Relaxed structures: Pnma CaTiO3(010) on F-43m ZnS(100)

1 cell of CaTiO3(010) on 2 of ZnS(100), with [100] along [001]; the film is strained by +0.1% and −1.4% in the plane and +0.5% along its normal. The learned potential PET-MAD placed the film on the substrate, for up to three pairs of terminations. DFT then relaxed up to 6 Å on each side of the interface, with the rest of the substrate held and the rest of the film rigid, and the same atoms of each slab alone.

The interface (10 Ca, 30 O, 14 S, 10 Ti and 14 Zn atoms), relaxed in r2SCAN+rVV10:
78
Lattice="3.7975 3.7975 0 -3.7975 3.7975 0 0 0 50.4" pbc="T T F"
Zn 1.893 1.901 6.991
S -0.215 1.901 7.191
S 0.205 5.699 7.187
Zn -0.002 0.001 8.578
Zn -0.002 3.801 8.578
S -1.901 3.815 9.93
S 1.896 3.783 9.928
Zn -1.898 1.899 11.268
Zn 1.899 1.901 11.29
S 0 1.899 12.612
S 0 5.696 12.612
Zn 0 0 13.954
Zn 0 3.797 13.954
S -1.899 3.798 15.297
S 1.899 3.797 15.297
Zn -1.899 1.899 16.64
Zn 1.899 1.899 16.64
S 0 1.899 17.982
S 0 5.696 17.982
Zn -3.763 3.795 19.324
Zn -0.026 3.8 19.321
S 1.901 3.787 20.612
S -1.892 3.804 20.699
Zn 1.864 1.966 22.019
Zn 1.887 5.626 21.983
S 0.021 5.814 23.326
S -0.016 1.797 23.396
Zn -0.609 3.829 24.109
O -1.397 3.896 25.854
O 2.755 3.42 26.038
Ca 0.976 1.884 26.119
Ca 0.882 5.892 26.088
O -0.776 1.874 27.611
O 0.741 4.165 27.635
Ti 2.673 3.755 27.818
Ti -1.071 3.75 27.913
O -3.022 3.421 28.094
O -1.504 5.636 28.161
Ca 0.642 1.67 29.822
O -0.795 3.53 29.787
O 2.455 4.098 29.821
Ca 0.624 5.542 29.807
O -3.03 3.44 31.41
O -1.444 5.653 31.409
Ti -1.131 3.754 31.71
Ti 2.666 3.753 31.71
O -0.821 1.856 32.012
O 0.767 4.069 32.009
Ca 0.882 2.025 33.625
O 2.881 3.406 33.625
O -1.483 3.977 33.625
Ca 0.935 5.773 33.625
O -0.821 1.856 35.24
O 0.767 4.069 35.241
Ti -1.132 3.753 35.54
Ti 2.665 3.753 35.541
O -3.03 3.44 35.841
O -1.443 5.653 35.844
Ca 0.651 1.682 37.456
O -0.781 3.531 37.456
O 2.45 4.102 37.456
Ca 0.599 5.532 37.455
O -3.018 3.466 39.035
O -1.417 5.662 39.035
Ti -1.154 3.706 39.333
Ti 2.627 3.722 39.333
O -0.816 1.862 39.668
O 0.777 4.069 39.666
O 2.911 3.389 41.255
O -1.49 3.997 41.255
Ca 0.823 2.024 41.387
Ca 0.941 5.703 41.387
O -0.984 1.809 42.904
O 0.725 3.894 42.901
Ti 2.788 3.737 43.065
Ti -1.145 3.873 43.066
O -3.046 3.48 43.424
O -1.399 5.632 43.427

The strained slab of Pnma CaTiO3(010) alone (10 Ca, 30 O and 10 Ti atoms), relaxed in r2SCAN+rVV10:
50
Lattice="3.7975 3.7975 0 -3.7975 3.7975 0 0 0 30.72" pbc="T T F"
O 2.814 3.438 6.632
O -1.451 3.906 6.632
Ca 1 1.952 6.835
Ca 0.864 5.889 6.835
O -0.768 1.856 8.278
O 0.763 4.123 8.279
Ti -1.097 3.782 8.502
Ti 2.692 3.788 8.503
O -3.042 3.382 8.8
O -1.51 5.646 8.8
Ca 0.64 1.701 10.491
O -0.795 3.546 10.459
O 2.455 4.096 10.459
Ca 0.611 5.529 10.492
O -3.03 3.444 12.064
O -1.444 5.657 12.063
Ti -1.131 3.758 12.364
Ti 2.666 3.758 12.364
O -0.821 1.86 12.665
O 0.767 4.073 12.663
Ca 0.882 2.029 14.278
O 2.882 3.41 14.279
O -1.483 3.982 14.279
Ca 0.936 5.777 14.279
O -0.82 1.86 15.893
O 0.768 4.073 15.894
Ti -1.131 3.757 16.194
Ti 2.666 3.757 16.195
O -3.03 3.445 16.495
O -1.443 5.657 16.497
Ca 0.652 1.686 18.11
O -0.78 3.535 18.109
O 2.451 4.106 18.11
Ca 0.599 5.536 18.109
O -3.018 3.47 19.689
O -1.417 5.667 19.688
Ti -1.154 3.71 19.986
Ti 2.627 3.726 19.986
O -0.816 1.867 20.322
O 0.778 4.073 20.319
O 2.912 3.393 21.908
O -1.49 4.001 21.909
Ca 0.824 2.028 22.041
Ca 0.942 5.707 22.04
O -0.983 1.813 23.557
O 0.726 3.898 23.554
Ti 2.789 3.741 23.719
Ti -1.145 3.877 23.719
O -3.046 3.484 24.078
O -1.399 5.636 24.081

The interface (10 Ca, 30 O, 14 S, 10 Ti and 14 Zn atoms), relaxed in r2SCAN+rVV10:
78
Lattice="3.7975 3.7975 0 -3.7975 3.7975 0 0 0 50.4" pbc="T T F"
Zn 1.893 1.901 7.081
S -0.215 1.901 7.281
S 0.205 5.699 7.277
Zn -0.002 0.001 8.668
Zn -0.002 3.801 8.668
S -1.901 3.815 10.02
S 1.896 3.783 10.018
Zn -1.898 1.899 11.358
Zn 1.899 1.901 11.379
S 0 1.899 12.701
S 0 5.696 12.701
Zn 0 0 14.044
Zn 0 3.797 14.044
S -1.899 3.798 15.387
S 1.899 3.797 15.387
Zn -1.899 1.899 16.729
Zn 1.899 1.899 16.729
S 0 1.899 18.072
S 0 5.696 18.072
Zn -3.791 3.797 19.422
Zn -0.007 3.797 19.401
S 1.883 3.808 20.739
S -1.883 3.786 20.757
Zn 1.892 1.914 22.075
Zn 1.894 5.679 22.127
S 0.026 1.678 23.442
S -0.024 5.909 23.442
Zn -0.125 3.792 24
O -0.351 3.765 25.918
O 1.856 5.37 25.974
Ti 0.025 1.893 26.223
Ti 0.117 5.719 26.203
O 1.841 2.077 26.411
O -3.627 3.763 26.492
Ca -1.796 3.942 27.972
Ca 2.032 3.86 27.979
O -0.336 2.117 28.052
O 0.191 5.324 28.054
O -3.476 3.784 29.65
O 1.895 2.209 29.669
Ti -0.021 1.84 29.976
Ti -0.04 5.656 29.972
O -0.312 3.785 30.268
O 1.899 5.371 30.261
O 0.34 1.655 31.866
Ca -2.026 3.603 31.866
Ca 1.719 3.656 31.866
O -0.227 6.024 31.866
O -0.324 3.777 33.48
O 1.887 5.361 33.482
Ti -0.011 1.877 33.781
Ti -0.012 5.675 33.781
O 1.887 2.192 34.08
O -3.499 3.777 34.083
O -0.363 2.101 35.697
Ca -1.796 3.947 35.696
Ca 2.055 3.897 35.696
O 0.204 5.327 35.697
O 1.887 2.193 37.312
O -3.498 3.777 37.311
Ti -0.011 1.877 37.612
Ti -0.012 5.674 37.612
O -0.323 3.777 37.915
O 1.888 5.362 37.912
O 0.325 1.669 39.507
Ca -2.036 3.623 39.487
Ca 1.739 3.649 39.486
O -0.22 6.012 39.506
O -0.385 3.765 41.175
O 1.875 5.304 41.175
Ti 0.019 1.896 41.471
Ti 0.009 5.7 41.471
O 1.88 2.232 41.69
O -3.458 3.771 41.692
Ca -1.683 3.858 43.134
Ca 1.976 4.001 43.136
O -0.33 2.02 43.337
O 0.131 5.361 43.338

The strained slab of Pnma CaTiO3(010) alone (10 Ca, 30 O and 10 Ti atoms), relaxed in r2SCAN+rVV10:
50
Lattice="3.7975 3.7975 0 -3.7975 3.7975 0 0 0 30.72" pbc="T T F"
O -0.272 3.758 6.631
O 1.876 5.409 6.632
Ti -0.022 1.996 6.99
Ti 0.114 5.657 6.99
O 1.851 2.015 7.161
O -3.664 3.733 7.16
Ca 2.066 3.827 8.664
Ca -1.853 3.946 8.663
O -0.363 2.129 8.801
O 0.246 5.316 8.801
O 1.905 2.195 10.393
O -3.485 3.788 10.39
Ti -0.033 1.831 10.725
Ti -0.048 5.643 10.726
O -0.286 3.79 11.035
O 1.907 5.394 11.034
O 0.344 1.656 12.61
Ca -2.022 3.605 12.611
Ca 1.724 3.657 12.61
O -0.222 6.025 12.611
O -0.32 3.778 14.224
O 1.892 5.363 14.226
Ti -0.006 1.879 14.525
Ti -0.007 5.676 14.525
O 1.892 2.194 14.824
O -3.494 3.779 14.827
O -0.359 2.103 16.441
Ca -1.791 3.948 16.44
Ca 2.06 3.898 16.44
O 0.209 5.329 16.441
O 1.892 2.194 18.056
O -3.493 3.778 18.055
Ti -0.007 1.878 18.356
Ti -0.008 5.676 18.356
O -0.319 3.778 18.659
O 1.892 5.363 18.656
Ca -2.032 3.624 20.231
Ca 1.744 3.651 20.23
O 0.329 1.67 20.251
O -0.215 6.014 20.25
O -0.381 3.767 21.919
O 1.879 5.305 21.919
Ti 0.023 1.897 22.215
Ti 0.014 5.701 22.215
O 1.885 2.233 22.434
O -3.454 3.772 22.436
Ca -1.679 3.859 23.878
Ca 1.98 4.003 23.88
O -0.325 2.021 24.081
O 0.136 5.362 24.081

The interface (10 Ca, 30 O, 14 S, 10 Ti and 14 Zn atoms), relaxed in r2SCAN+rVV10:
78
Lattice="3.7975 3.7975 0 -3.7975 3.7975 0 0 0 51.84" pbc="T T F"
S -0.004 1.899 6.56
Zn -0.004 0.452 8.169
Zn -0.002 3.349 8.168
S -1.901 3.801 9.431
S 1.893 3.801 9.433
Zn -1.876 5.699 10.785
Zn 1.87 5.699 10.787
S -0.003 1.899 12.113
S -0.003 5.697 12.142
Zn 0 0 13.468
Zn 0 3.797 13.468
S -1.899 3.798 14.811
S 1.899 3.797 14.811
Zn -1.899 1.899 16.153
Zn 1.899 1.899 16.153
S 0 1.899 17.496
S 0 5.696 17.496
Zn 0 0 18.838
Zn 0 3.797 18.838
S -1.899 3.795 20.192
S 1.899 3.795 20.177
Zn 1.904 1.913 21.528
Zn 1.892 5.675 21.528
S -0.001 1.893 22.879
S -0.001 5.691 22.895
Zn -3.421 3.803 24.172
Zn -0.385 3.78 24.173
S -1.904 3.787 25.729
O 0.28 3.336 27.825
O 3.484 3.8 27.823
Ca -1.617 1.862 28.01
Ca -1.723 5.759 28.01
O -1.838 3.977 29.436
O 0.412 5.542 29.463
Ti 0.102 3.673 29.681
Ti 0.086 7.47 29.682
O -0.296 1.738 29.985
O 1.955 3.279 30.024
O -3.389 3.438 31.645
O -0.152 3.986 31.648
Ca -1.992 5.413 31.672
Ca 1.836 5.386 31.663
O -0.249 1.749 33.242
O 1.963 3.333 33.244
Ti 0.064 3.647 33.544
Ti 0.065 7.444 33.544
O -1.835 3.962 33.842
O 0.374 5.546 33.845
Ca -1.72 1.918 35.458
O 0.28 3.299 35.459
O 3.51 3.87 35.459
Ca -1.667 5.666 35.458
O -1.835 3.962 37.074
O 0.375 5.546 37.073
Ti 0.063 3.646 37.374
Ti 0.064 7.444 37.374
O -0.247 1.749 37.677
O 1.963 3.333 37.674
O -3.382 3.424 39.289
O -0.151 3.995 39.289
Ca -2.003 5.425 39.289
Ca 1.847 5.372 39.289
O -0.221 1.758 40.868
O 1.975 3.359 40.868
Ti 0.025 3.615 41.166
Ti 0.042 7.397 41.166
O -1.824 3.962 41.499
O 0.38 5.553 41.501
O 0.309 3.282 43.088
O 3.503 3.89 43.089
Ca -1.778 1.917 43.22
Ca -1.661 5.596 43.22
O -1.876 3.787 44.734
O 0.212 5.499 44.737
Ti 0.187 3.63 44.899
Ti -3.747 3.766 44.899
O -0.203 1.728 45.261
O 1.947 3.373 45.258
